Relaxed structures from a DFT study of these cases:
- an O vacancy with added N near the interface of orthorhombic Hf0.5Zr0.5O2(100) on amorphous SiO2
- an O vacancy near the interface of orthorhombic Hf0.5Zr0.5O2(100) on amorphous SiO2

They can include metastable forms and reference structures, such as a clean host or a free molecule. Learned potentials proposed many of the starting structures, and made any amorphous part.

A periodic cell (Hf25NO173Si37Zr25, charge +4, net moment 1 μB), relaxed in r2SCAN:
261
Lattice="11.3069 0 0 0.0483 11.343 0 0 0 25.8547" pbc="T T T"
O 11.166 10.24 0.027
O 2.786 5.963 0.06
O 6.735 1.02 0.159
O 4.697 7.758 0.219
O 9.294 1.824 0.268
O 0.289 6.702 0.279
O 7.142 8.77 0.268
O 2.429 10.827 0.336
O 4.844 4.104 0.437
Zr 2.439 1.799 0.933
Zr 9.088 4.058 0.91
Hf 1.027 4.888 0.904
Zr 11.301 8.545 1.134
Zr 4.598 5.89 1.198
Hf 5.906 2.743 1.34
Hf 3.629 9.484 1.33
Zr 6.86 10.67 1.27
Hf 10.476 0.564 1.416
Hf 8.21 7.361 1.361
O 1.929 8.387 1.749
O 8.815 10.675 1.729
O 4.268 1.516 1.795
O 10.898 3.628 1.829
O 6.536 6.18 1.828
O 7.698 3.272 2.42
O 2.031 3.37 2.439
O 0.957 1.032 2.48
O 9.921 7.878 2.519
O 5.361 10.078 2.478
O 3.251 5.554 2.61
O 8.87 5.573 2.558
O 4.175 7.911 2.727
O 11.059 10.179 2.689
O 6.526 0.981 2.754
O 0.715 6.094 2.901
O 7.505 8.629 2.977
O 3.037 10.667 3.04
O 9.807 1.552 3.12
O 5.316 3.901 3.055
Zr 0.28 2.793 3.605
Zr 7.052 5.055 3.607
Zr 2.409 7.276 3.583
Zr 4.674 0.514 3.664
Zr 9.283 9.642 3.692
Hf 7.99 1.768 4.013
Hf 3.445 4.03 3.966
Hf 10.303 6.255 3.963
Hf 5.683 8.542 3.994
Hf 1.247 10.851 3.999
O 3.494 1.934 4.474
O 10.344 4.187 4.505
O 5.849 6.485 4.474
O 1.26 8.75 4.468
O 8.125 11.051 4.561
O 9.599 8.039 5.022
O 0.516 1.239 5.082
O 7.324 3.504 5.066
O 2.782 5.768 5.075
O 5.08 10.306 5.072
O 1.69 3.514 5.212
O 8.482 5.773 5.185
O 6.185 1.245 5.331
O 3.97 8.044 5.297
O 10.738 10.332 5.327
O 4.688 4.185 5.72
O 0.203 6.479 5.693
O 6.994 8.783 5.687
O 2.48 11.033 5.742
O 9.181 1.942 5.803
Zr 4.608 6.287 6.241
Zr 2.326 1.761 6.276
Zr 9.13 4.029 6.254
Zr 0.093 8.572 6.266
Zr 6.885 10.844 6.286
Hf 8.163 7.367 6.529
Hf 5.885 2.832 6.639
Hf 1.401 5.093 6.596
Hf 3.674 9.644 6.608
Hf 10.376 0.557 6.674
O 6.456 6.177 7.096
O 1.946 8.513 7.124
O 4.174 1.665 7.209
O 10.975 3.95 7.168
O 8.671 10.779 7.284
O 9.905 7.916 7.609
O 0.852 1.079 7.68
O 7.656 3.389 7.739
O 3.176 5.614 7.661
O 5.443 10.177 7.716
O 8.82 5.631 7.799
O 2.03 3.352 7.879
O 4.318 7.936 7.863
O 6.557 1.107 8.024
O 11.022 10.191 7.976
O 0.803 6.237 8.337
O 7.534 8.434 8.284
O 5.302 3.918 8.406
O 3.089 10.733 8.438
O 9.775 1.732 8.501
Zr 2.542 7.423 8.836
Zr 0.201 2.858 8.894
Zr 6.979 5.197 8.868
Zr 4.753 0.577 8.976
Zr 9.139 9.653 8.973
Hf 10.25 6.339 9.088
Hf 3.495 4.005 9.23
Hf 5.727 8.629 9.237
Hf 1.232 10.825 9.227
Hf 7.904 1.964 9.367
O 5.706 6.557 9.697
O 1.318 8.775 9.7
O 10.376 4.328 9.845
O 3.561 1.956 9.905
O 8.443 0.029 10.217
O 2.773 5.782 10.2
O 9.732 8.047 10.151
O 0.557 1.228 10.261
O 7.264 3.706 10.448
O 8.437 5.954 10.36
O 5.26 10.356 10.392
O 1.688 3.473 10.516
O 6.205 1.361 10.648
O 3.945 8.142 10.552
O 10.845 10.302 10.605
O 7.395 9.123 10.651
O 0.056 6.486 11.047
O 4.611 4.269 11.067
O 9.103 2.286 11.225
O 2.512 11.015 11.182
Zr 0.201 8.517 11.449
Hf 10.148 0.641 11.49
Zr 9.045 4.335 11.534
Zr 4.472 6.355 11.476
Zr 2.368 1.652 11.579
Hf 1.334 5.124 11.577
Zr 6.799 10.918 11.644
Hf 8.291 7.598 11.688
O 6.43 6.578 12.104
Hf 5.899 3.053 12.172
O 1.885 8.391 12.306
Hf 3.502 9.527 12.271
O 10.973 3.966 12.425
O 4.1 1.617 12.747
O 9.802 8.483 12.747
O 2.707 6.03 12.782
N 0.519 1.026 12.869
O 8.89 5.963 12.977
O 9.284 10.979 12.968
O 5.179 10.606 13.073
O 6.533 1.281 13.206
O 7.463 4.027 13.195
O 4.601 7.807 13.204
O 7.192 8.694 13.18
O 2.003 3.537 13.295
Si 6.166 7.503 13.487
O 1.452 0.855 13.624
O 4.759 3.903 13.662
Si 5.085 0.742 13.776
Si 0.422 3.891 13.853
Si 9.832 9.708 13.857
Si 7.878 5.347 14.141
O 0.149 9.673 14.095
O 2.79 10.014 14.083
O 0.626 5.482 14.16
Si 2.099 6.246 14.33
Si 3.354 3.82 14.409
O 6.691 6.408 14.579
O 11.102 2.8 14.768
O 1.849 7.678 14.911
Si 1.586 9.292 14.861
O 3.014 5.224 15.169
O 8.949 9.567 15.172
O 4.863 0.924 15.365
O 2.989 2.616 15.418
O 8.716 5.074 15.482
O 0.105 0.422 15.977
Si 10.966 1.942 16.147
Si 4.17 2.041 16.377
O 9.572 7.41 16.427
O 1.444 9.655 16.427
O 9.398 1.941 16.473
O 5.092 3.369 16.593
Si 9.081 8.941 16.672
Si 9.394 5.841 16.774
O 10.783 5.065 17.064
Si 0.335 10.605 17.114
O 0.551 2.712 17.24
O 7.658 9.048 17.449
O 10.256 9.795 17.389
O 7.492 3.304 17.466
O 3.679 1.537 17.832
Si 8.687 2.336 17.873
Si 6.017 3.762 17.872
Si 11.123 3.862 18.121
O 8.597 5.722 18.147
O 6.053 5.33 18.288
O 0.784 11.296 18.496
O 8.145 1.002 18.574
O 9.792 3.16 18.744
Si 7.002 8.945 18.957
O 5.533 2.836 19.097
Si 7.342 5.922 19.126
O 0.824 4.343 19.244
O 5.381 9.03 19.167
Si 4.225 1.921 19.345
O 7.349 7.476 19.513
O 1.312 6.93 19.669
Si 8.406 0.16 19.929
O 7.666 10.104 19.856
Si 0.251 10.932 19.993
O 4.654 0.57 20.091
O 10.01 11.25 20.122
O 0.467 9.355 20.158
Si 1.178 5.455 20.325
O 3.271 2.719 20.401
O 7.497 5.073 20.486
O 3.015 8.812 20.467
Si 1.511 8.238 20.609
Si 4.626 8.822 20.605
O 2.586 5.136 21.027
O 0.968 0.44 21.116
O 7.935 1.067 21.157
O 5.068 4.431 21.248
O 5.107 7.458 21.34
Si 3.563 3.943 21.458
O 0.041 5.508 21.491
Si 4.672 0.189 21.673
Si 6.577 4.66 21.749
O 5.075 9.967 21.662
O 1.084 7.826 22.139
O 3.25 0.414 22.357
Si 7.207 1.711 22.408
O 7.178 3.316 22.382
Si 1.678 0.631 22.534
O 5.722 1.088 22.508
Si 0.349 6.488 22.738
O 6.495 5.846 22.863
Si 5.403 7.036 22.865
O 3.398 3.64 23.055
O 1.386 2.097 23.168
O 4.014 6.583 23.576
O 10.341 6.687 23.644
O 1.492 5.855 23.709
O 1.225 10.884 23.654
O 8.065 1.354 23.751
O 5.982 8.267 23.768
Si 2.516 2.803 24.118
Si 2.674 6.656 24.452
O 2.248 8.22 24.88
O 3.322 1.693 24.975
Si 7.92 1.851 25.25
Si 10.14 6.388 25.231
Si 1.12 11.061 25.235
Si 5.737 8.712 25.276
O 1.873 3.525 25.494
O 10.64 4.721 25.496
O 7.415 3.35 25.636
O 5.148 10.159 25.735
O 0.603 1.184 25.799
O 8.606 5.852 25.805
O 9.654 7.952 25.825

A periodic cell (Hf25NO173Si37Zr25, charge +2, net moment 1 μB), relaxed in r2SCAN:
261
Lattice="11.3069 0 0 0.0483 11.343 0 0 0 25.8547" pbc="T T T"
O 9.668 7.989 0.004
O 11.186 10.272 0.027
O 6.733 1.045 0.154
O 2.851 6.004 0.177
O 4.935 7.647 0.217
O 7.251 8.824 0.244
O 9.303 1.856 0.276
O 0.309 6.758 0.329
O 4.865 4.083 0.407
O 2.44 10.913 0.37
Zr 2.435 1.828 0.923
Zr 9.109 4.096 0.915
Hf 1.074 4.942 0.898
Hf 3.548 9.286 1.035
Zr 11.289 8.6 1.169
Hf 5.922 2.749 1.347
Zr 4.644 5.827 1.26
Zr 6.836 10.673 1.259
Hf 10.471 0.595 1.422
Hf 8.226 7.387 1.385
O 8.805 10.716 1.742
O 4.261 1.563 1.774
O 10.914 3.661 1.813
O 6.591 6.176 1.849
O 1.852 8.435 1.88
O 7.703 3.298 2.421
O 2.039 3.402 2.423
O 5.326 10.079 2.408
O 0.943 1.073 2.469
O 9.916 7.909 2.549
O 8.903 5.588 2.564
O 4.163 7.914 2.64
O 6.505 1 2.748
O 3.256 5.576 2.673
O 11.042 10.22 2.696
O 0.72 6.096 2.935
O 5.309 3.974 3.016
O 7.489 8.662 2.963
O 3.013 10.706 3.05
O 9.799 1.593 3.118
Zr 4.606 0.491 3.603
Zr 0.277 2.83 3.591
Zr 7.067 5.089 3.617
Zr 2.423 7.313 3.585
Zr 9.273 9.678 3.704
Hf 5.645 8.579 3.935
Hf 7.968 1.788 4.008
Hf 3.44 4.053 3.99
Hf 10.314 6.282 3.979
Hf 1.259 10.868 3.983
O 3.492 1.957 4.467
O 10.332 4.212 4.504
O 5.828 6.514 4.454
O 1.242 8.775 4.5
O 8.113 11.079 4.553
O 9.585 8.072 5.04
O 5.071 10.323 5.04
O 0.512 1.268 5.069
O 7.316 3.529 5.061
O 2.763 5.792 5.112
O 1.681 3.539 5.209
O 8.469 5.812 5.189
O 3.944 8.069 5.244
O 6.193 1.268 5.339
O 10.716 10.364 5.321
O 4.699 4.222 5.71
O 0.177 6.497 5.717
O 6.971 8.801 5.667
O 2.463 11.059 5.743
O 9.175 1.977 5.793
Zr 4.593 6.325 6.23
Zr 2.307 1.786 6.266
Zr 9.126 4.061 6.251
Zr 0.09 8.605 6.261
Zr 6.873 10.863 6.279
Hf 8.145 7.414 6.541
Hf 10.378 0.601 6.649
Hf 5.883 2.853 6.629
Hf 1.389 5.118 6.613
Hf 3.659 9.66 6.585
O 6.442 6.222 7.095
O 1.945 8.515 7.114
O 4.158 1.706 7.181
O 10.964 3.946 7.157
O 8.681 10.818 7.253
O 9.898 7.951 7.623
O 0.845 1.111 7.683
O 7.649 3.409 7.731
O 3.172 5.633 7.672
O 5.412 10.205 7.675
O 8.8 5.667 7.792
O 4.307 7.955 7.84
O 2.016 3.379 7.889
O 11.046 10.213 7.939
O 6.544 1.121 8.002
O 0.781 6.249 8.339
O 7.537 8.533 8.31
O 5.279 3.935 8.404
O 3.071 10.762 8.395
O 9.77 1.72 8.499
Zr 2.533 7.432 8.834
Zr 4.721 0.621 8.925
Zr 0.191 2.883 8.91
Zr 6.96 5.217 8.863
Zr 9.233 9.716 8.936
Hf 10.219 6.381 9.097
Hf 5.721 8.665 9.231
Hf 1.245 10.85 9.238
Hf 7.905 1.967 9.343
Hf 3.468 4.033 9.255
O 5.702 6.586 9.686
O 1.286 8.786 9.67
O 10.31 4.339 9.786
O 3.514 1.962 9.899
O 2.76 5.807 10.207
O 9.655 8.096 10.169
O 8.402 11.312 10.196
O 0.559 1.253 10.28
O 5.219 10.433 10.307
O 7.241 3.724 10.421
O 8.415 5.97 10.355
O 1.65 3.524 10.535
O 3.937 8.176 10.542
O 6.159 1.423 10.611
O 10.824 10.329 10.563
O 7.153 9.027 10.826
O 0.034 6.526 10.997
O 4.611 4.257 11.077
O 2.486 10.95 11.117
O 9.027 2.253 11.181
Zr 0.173 8.548 11.425
Zr 9.022 4.323 11.502
Zr 4.462 6.367 11.456
Hf 10.165 0.664 11.577
Zr 2.321 1.639 11.567
Hf 1.279 5.176 11.644
Zr 6.739 10.964 11.561
Hf 8.237 7.569 11.738
Hf 5.935 3.05 12.138
O 6.403 6.431 12.137
Hf 3.465 9.51 12.25
O 10.895 4.032 12.329
O 1.865 8.324 12.276
O 9.795 8.456 12.741
O 3.913 1.367 12.805
O 2.801 5.957 12.772
O 0.76 0.734 12.865
N 11.27 1.815 12.976
O 8.852 5.919 12.984
O 9.313 10.944 13.01
O 6.433 1.234 13.145
O 5.211 10.482 13.063
O 2.065 3.325 13.22
O 7.508 3.925 13.215
O 4.61 7.743 13.204
O 7.258 8.441 13.375
Si 6.141 7.326 13.543
Si 0.404 3.498 13.663
O 4.747 3.67 13.668
Si 5.028 0.623 13.763
O 0.727 5.284 13.874
Si 9.829 9.653 13.873
O 0.135 9.572 14.144
O 2.757 9.942 14.072
Si 7.894 5.257 14.161
Si 2.101 6.096 14.285
Si 3.322 3.647 14.384
O 6.604 6.178 14.619
Si 1.585 9.166 14.846
O 1.828 7.537 14.885
O 11.218 3.099 15.106
O 2.994 5.06 15.137
O 8.949 9.525 15.191
O 4.882 0.816 15.366
O 2.96 2.469 15.433
O 8.789 5.075 15.486
O 0.3 0.486 15.96
Si 11.078 1.974 16.26
Si 4.173 1.932 16.366
O 1.476 9.572 16.411
O 9.662 7.405 16.494
O 9.498 1.821 16.556
O 5.067 3.284 16.572
Si 9.144 8.937 16.692
Si 9.447 5.826 16.792
Si 0.43 10.615 17.062
O 10.806 5.044 17.187
O 10.312 9.861 17.338
O 7.49 3.228 17.355
O 0.553 2.649 17.498
O 7.732 9.028 17.498
O 3.715 1.438 17.838
Si 6.027 3.691 17.817
Si 8.673 2.283 17.868
O 8.57 5.704 18.115
Si 11.071 3.84 18.263
O 6.053 5.255 18.256
O 0.9 11.281 18.454
O 8.059 0.989 18.6
O 9.687 3.156 18.797
Si 7.046 8.914 18.991
O 5.572 2.774 19.062
Si 7.326 5.871 19.101
O 5.427 9.04 19.208
Si 4.259 1.872 19.335
O 0.679 4.323 19.458
O 7.322 7.419 19.516
O 1.274 6.913 19.72
Si 8.437 0.139 19.924
O 7.753 10.046 19.899
Si 0.301 10.947 19.928
O 10.065 11.319 19.991
O 4.699 0.543 20.115
O 0.465 9.361 20.062
O 3.291 2.692 20.363
Si 1.187 5.464 20.438
O 3.024 8.8 20.413
O 7.51 5.026 20.459
Si 1.502 8.267 20.583
Si 4.63 8.801 20.624
O 2.664 5.141 20.97
O 0.992 0.41 21.103
O 8.006 0.991 21.204
O 5.105 4.352 21.215
Si 3.587 3.917 21.425
O 5.09 7.434 21.364
Si 4.688 0.172 21.698
Si 6.599 4.615 21.73
O 0.185 5.546 21.707
O 5.048 9.942 21.7
O 1.054 7.98 22.122
O 3.263 0.448 22.353
Si 7.25 1.672 22.421
O 7.222 3.275 22.354
Si 1.685 0.645 22.528
O 5.764 1.05 22.52
O 6.497 5.796 22.836
Si 0.436 6.66 22.851
Si 5.433 7.017 22.891
O 3.387 3.651 23.019
O 1.381 2.122 23.129
O 4.082 6.646 23.689
O 10.376 6.802 23.69
O 6.139 8.231 23.728
O 1.234 10.918 23.657
O 8.098 1.349 23.773
O 1.586 6.224 23.885
Si 2.503 2.832 24.099
Si 2.813 6.936 24.673
O 3.302 1.716 24.946
O 2.643 8.469 25.169
Si 5.87 8.674 25.235
Si 1.14 11.098 25.242
Si 7.93 1.873 25.264
Si 10.169 6.44 25.263
O 1.869 3.573 25.457
O 10.669 4.78 25.494
O 7.436 3.378 25.628
O 5.2 10.099 25.636
O 0.595 1.221 25.785
O 8.628 5.889 25.81

A periodic cell (Hf25NO173Si37Zr25, charge +1), relaxed in r2SCAN:
261
Lattice="11.3069 0 0 0.0483 11.343 0 0 0 25.8547" pbc="T T T"
O 9.67 7.987 0.001
O 11.184 10.268 0.025
O 6.732 1.046 0.152
O 2.855 6.001 0.176
O 4.935 7.646 0.223
O 7.252 8.827 0.243
O 9.304 1.857 0.27
O 0.316 6.762 0.322
O 4.871 4.091 0.396
O 2.438 10.912 0.366
Zr 2.427 1.828 0.931
Zr 9.107 4.099 0.92
Hf 1.077 4.948 0.913
Hf 3.548 9.292 1.049
Zr 11.288 8.599 1.175
Hf 5.916 2.754 1.344
Zr 4.644 5.825 1.271
Zr 6.835 10.676 1.265
Hf 10.467 0.597 1.424
Hf 8.225 7.388 1.387
O 8.801 10.721 1.738
O 4.258 1.569 1.767
O 10.912 3.66 1.808
O 6.593 6.18 1.845
O 1.852 8.434 1.876
O 7.697 3.299 2.415
O 2.033 3.402 2.419
O 5.321 10.075 2.403
O 0.941 1.074 2.459
O 9.912 7.911 2.55
O 8.9 5.591 2.563
O 4.158 7.912 2.645
O 6.495 1.002 2.746
O 3.238 5.575 2.665
O 11.037 10.223 2.692
O 0.711 6.098 2.927
O 5.301 3.993 3
O 7.486 8.668 2.958
O 3.01 10.707 3.03
O 9.791 1.597 3.11
Zr 4.6 0.493 3.607
Zr 0.269 2.834 3.597
Zr 7.066 5.094 3.624
Zr 2.42 7.315 3.596
Zr 9.27 9.682 3.713
Hf 5.646 8.58 3.942
Hf 7.961 1.79 4.013
Hf 3.436 4.058 3.995
Hf 10.31 6.286 3.988
Hf 1.258 10.869 3.98
O 5.827 6.517 4.449
O 3.492 1.966 4.45
O 10.328 4.218 4.498
O 1.238 8.778 4.493
O 8.108 11.084 4.547
O 0.508 1.268 5.046
O 9.578 8.077 5.041
O 5.069 10.326 5.032
O 7.308 3.534 5.054
O 2.758 5.794 5.106
O 1.676 3.542 5.203
O 8.468 5.817 5.192
O 3.943 8.068 5.243
O 6.192 1.273 5.341
O 10.716 10.366 5.314
O 4.696 4.227 5.703
O 0.18 6.505 5.709
O 6.967 8.804 5.665
O 2.472 11.066 5.72
O 9.173 1.986 5.779
Zr 4.586 6.327 6.244
Zr 2.3 1.791 6.267
Zr 9.117 4.065 6.263
Zr 0.084 8.611 6.271
Zr 6.864 10.871 6.296
Hf 10.371 0.607 6.646
Hf 5.874 2.857 6.643
Hf 1.384 5.119 6.62
Hf 8.137 7.421 6.555
Hf 3.661 9.667 6.588
O 10.957 3.953 7.147
O 6.436 6.226 7.093
O 1.941 8.53 7.112
O 4.147 1.718 7.173
O 8.675 10.826 7.242
O 0.838 1.117 7.639
O 9.896 7.949 7.621
O 7.64 3.414 7.723
O 3.159 5.646 7.662
O 5.411 10.21 7.668
O 8.786 5.674 7.796
O 4.303 7.96 7.838
O 2.009 3.386 7.881
O 11.036 10.216 7.925
O 6.523 1.14 8.009
O 0.77 6.246 8.333
O 7.533 8.548 8.313
O 5.261 3.941 8.408
O 3.076 10.775 8.365
O 9.76 1.724 8.477
Zr 2.533 7.42 8.836
Zr 0.193 2.883 8.913
Zr 6.949 5.216 8.878
Zr 9.234 9.739 8.949
Zr 4.686 0.659 8.956
Hf 10.209 6.384 9.104
Hf 5.718 8.681 9.235
Hf 1.262 10.822 9.224
Hf 3.452 3.996 9.3
Hf 7.91 1.955 9.351
O 5.705 6.601 9.684
O 1.256 8.756 9.652
O 10.28 4.333 9.767
O 3.478 1.975 9.914
O 0.572 1.204 10.18
O 2.763 5.809 10.211
O 9.635 8.106 10.166
O 8.345 11.299 10.154
O 5.212 10.453 10.292
O 7.25 3.718 10.413
O 8.408 5.975 10.364
O 1.596 3.557 10.525
O 3.925 8.186 10.537
O 6.146 1.442 10.617
O 10.801 10.338 10.556
O 7.114 9.019 10.851
O 11.327 6.534 10.992
O 4.624 4.274 11.086
O 2.455 10.88 11.07
O 9.04 2.241 11.193
Zr 0.161 8.56 11.416
Zr 9.031 4.321 11.502
Zr 4.461 6.383 11.458
Hf 10.254 0.698 11.624
Zr 6.72 10.979 11.559
Zr 2.135 1.607 11.664
Hf 1.28 5.204 11.665
Hf 8.23 7.577 11.751
Hf 5.939 3.056 12.137
O 6.401 6.428 12.142
Hf 3.431 9.527 12.243
O 1.841 8.315 12.285
O 10.878 4.114 12.357
N 0.204 1.948 12.662
O 9.784 8.501 12.734
O 3.809 1.31 12.85
O 2.82 5.979 12.775
O 0.75 0.606 12.896
O 8.844 5.936 12.993
O 9.345 10.993 13.05
O 6.374 1.234 13.139
O 5.199 10.467 13.055
O 2.126 3.398 13.232
O 7.52 3.921 13.211
O 4.611 7.741 13.209
O 7.261 8.426 13.402
Si 0.433 3.451 13.611
Si 6.136 7.318 13.55
O 4.778 3.641 13.684
Si 4.966 0.609 13.753
O 0.755 5.299 13.898
Si 9.839 9.681 13.886
O 2.75 9.94 14.084
Si 7.891 5.256 14.156
O 0.126 9.531 14.211
Si 2.128 6.103 14.295
Si 3.35 3.67 14.393
O 6.593 6.162 14.624
O 1.865 7.538 14.918
Si 1.594 9.158 14.873
O 11.229 3.024 15.039
O 3.058 5.093 15.144
O 8.941 9.539 15.2
O 4.861 0.796 15.371
O 2.969 2.504 15.455
O 8.777 5.065 15.49
O 0.309 0.456 15.97
Si 11.099 1.952 16.228
Si 4.177 1.926 16.362
O 1.5 9.561 16.447
O 9.518 1.813 16.548
O 9.654 7.398 16.489
O 5.101 3.259 16.579
Si 9.146 8.932 16.686
Si 9.449 5.816 16.782
Si 0.436 10.597 17.074
O 10.813 5.035 17.166
O 7.519 3.215 17.38
O 10.318 9.839 17.353
O 0.576 2.65 17.458
O 7.735 9.022 17.503
O 3.72 1.44 17.843
Si 6.049 3.67 17.825
Si 8.707 2.265 17.866
O 8.594 5.694 18.124
Si 11.096 3.831 18.234
O 6.072 5.237 18.261
O 0.884 11.286 18.466
O 8.098 0.966 18.597
O 9.726 3.136 18.792
Si 7.052 8.904 18.991
O 5.588 2.761 19.076
Si 7.344 5.859 19.102
O 5.433 9.032 19.212
Si 4.266 1.867 19.336
O 0.701 4.324 19.432
O 7.327 7.408 19.515
O 1.287 6.91 19.717
Si 8.442 0.126 19.933
O 7.754 10.035 19.907
Si 0.304 10.942 19.942
O 10.066 11.296 20.045
O 4.696 0.535 20.118
O 0.479 9.357 20.067
O 3.303 2.689 20.369
Si 1.196 5.457 20.428
O 3.035 8.794 20.424
O 7.523 5.022 20.466
Si 1.513 8.261 20.587
Si 4.641 8.797 20.63
O 2.67 5.136 20.969
O 1.004 0.411 21.106
O 7.989 0.991 21.197
O 5.112 4.356 21.22
Si 3.594 3.914 21.43
O 5.102 7.431 21.371
Si 4.689 0.168 21.703
Si 6.606 4.616 21.734
O 0.193 5.538 21.697
O 5.059 9.94 21.704
O 1.058 7.97 22.121
O 3.266 0.437 22.361
Si 7.247 1.67 22.424
O 7.224 3.273 22.359
Si 1.689 0.645 22.536
O 5.76 1.053 22.525
O 6.506 5.796 22.841
Si 0.443 6.648 22.849
Si 5.439 7.014 22.9
O 3.391 3.651 23.023
O 1.387 2.124 23.128
O 4.087 6.64 23.69
O 10.382 6.791 23.686
O 6.141 8.23 23.735
O 1.229 10.918 23.658
O 8.097 1.345 23.773
O 1.596 6.216 23.879
Si 2.506 2.834 24.107
Si 2.817 6.935 24.677
O 3.302 1.715 24.948
O 2.649 8.469 25.165
Si 5.867 8.675 25.243
Si 1.137 11.097 25.245
Si 7.929 1.874 25.265
Si 10.173 6.439 25.265
O 1.869 3.574 25.461
O 10.672 4.783 25.498
O 7.437 3.38 25.621
O 5.198 10.1 25.636
O 0.591 1.221 25.778
O 8.629 5.89 25.807
